Relaxed structures from a DFT study of the aqueous equilibrium [Sn(NH3)3(H2O)2]²⁺ + NH3 ⇌ [Sn(NH3)4]²⁺ + 2 H2O

They can include metastable forms and fragments. Learned potentials proposed many of the starting structures.

A dissolved species (12 H, 4 N and 1 Sn atoms, charge +2, singlet), relaxed in B3LYP-D4 in a continuum of water:
17
pbc="F F F"
Sn -0.163 -0.081 -1.242
N -1.416 0.78 0.509
H -1.582 1.784 0.396
H -2.334 0.328 0.573
H -0.956 0.652 1.417
N -1.119 -2.132 -0.203
H -2.114 -2.213 -0.432
H -0.662 -2.965 -0.586
H -1.041 -2.192 0.816
N 0.993 2.07 -0.754
H 0.432 2.857 -1.092
H 1.886 2.112 -1.253
H 1.195 2.251 0.234
N 1.513 -0.731 0.225
H 1.677 -1.742 0.183
H 1.288 -0.504 1.2
H 2.404 -0.273 0.009

A dissolved species with 12 outer waters (36 H, 4 N, 12 O and 1 Sn atoms, charge +2, singlet), relaxed in B3LYP-D4 in a continuum of water:
53
pbc="F F F"
Sn 1.219 1.108 -2.105
N -0.197 1.274 -0.336
H -0.145 2.184 0.133
H -1.188 1.094 -0.552
H 0.069 0.574 0.367
N -0.427 -0.65 -2.661
H -1.382 -0.281 -2.647
H -0.253 -0.976 -3.615
H -0.412 -1.482 -2.055
N 2.639 2.128 -0.279
H 2.407 3.118 -0.158
H 3.63 2.084 -0.529
H 2.543 1.685 0.64
N 2.187 -0.714 -1.113
H 2.074 -1.565 -1.67
H 1.759 -0.891 -0.193
H 3.197 -0.563 -0.972
O 0.904 1.136 3.216
H 0.403 1.883 2.795
H 1.815 1.456 3.297
O -1.83 -1.842 0.771
H -2.366 -2.445 1.307
H -1.363 -2.414 0.103
O -0.301 -3.192 -0.981
H -0.624 -4.043 -1.356
H 0.462 -3.416 -0.4
O -1.226 -5.586 -2.046
H -2.17 -5.735 -1.882
H -1.138 -5.636 -3.012
O -0.506 3.156 2.035
H -0.521 3.963 2.597
H -1.45 2.902 1.9
O -3.11 2.32 1.567
H -3.712 3.029 1.295
H -3.139 1.661 0.833
O 1.728 -3.522 0.913
H 2.625 -3.439 0.554
H 1.515 -2.629 1.269
O 0.731 -1.029 1.541
H 0.801 -0.304 2.209
H -0.219 -1.266 1.467
O -3.023 0.366 -0.357
H -2.677 -0.486 -0.002
H -3.355 0.185 -1.264
O 5.112 -0.228 -0.77
H 5.339 0.128 0.103
H 5.446 0.437 -1.392
O -0.535 5.439 3.64
H -0.184 6.222 3.186
H 0.016 5.354 4.434
O -3.933 -0.088 -2.952
H -3.524 0.512 -3.596
H -3.711 -0.976 -3.276

A dissolved species with 12 outer waters (38 H, 4 N, 13 O and 1 Sn atoms, charge +2, singlet), relaxed in B3LYP-D4 in a continuum of water:
56
pbc="F F F"
Sn 0.383 0.99 -1.663
N -0.663 0.146 0.208
H -1.658 0.381 0.205
H -0.602 -0.872 0.276
H -0.262 0.538 1.072
N 1.111 -1.425 -1.736
H 0.334 -2.042 -1.984
H 1.835 -1.555 -2.447
H 1.499 -1.752 -0.845
N -0.227 3.029 -0.325
H -1.248 3.107 -0.395
H 0.179 3.88 -0.72
H 0.018 3.005 0.669
N 2.232 1.038 -0.27
H 2.354 0.134 0.205
H 2.155 1.749 0.462
H 3.114 1.221 -0.763
O -2.469 0.133 -2.284
H -2.849 -0.518 -1.651
H -3.019 0.025 -3.095
O -4.033 0.767 1.218
H -3.739 1.425 0.539
H -3.404 0.859 1.95
O -4.306 -0.294 -4.326
H -4.87 -0.803 -3.691
H -4.034 -0.94 -4.995
O 3.127 2.1 2.848
H 3.711 1.382 2.498
H 3.335 2.879 2.31
O 0.538 1.271 2.695
H 1.467 1.615 2.747
H 0.032 1.78 3.346
O 2.629 -1.612 1.113
H 2.842 -2.538 0.856
H 1.924 -1.661 1.803
O 4.637 0.036 1.83
H 5.289 -0.379 2.413
H 3.958 -0.662 1.628
O -5.74 -1.529 -2.324
H -5.083 -1.578 -1.59
H -6.031 -2.442 -2.466
O -3.77 -1.425 -0.377
H -3.865 -0.711 0.305
H -3.395 -2.192 0.079
O 0.696 -1.452 3.061
H 0.578 -0.472 2.997
H -0.158 -1.823 2.791
O 3.302 -4.167 0.275
H 3.021 -4.297 -0.645
H 2.861 -4.879 0.765
O -3.171 2.36 -0.847
H -2.938 1.614 -1.458
H -3.886 2.844 -1.288
O 5.33 1.067 -0.675
H 5.174 0.717 0.232
H 5.752 1.928 -0.537
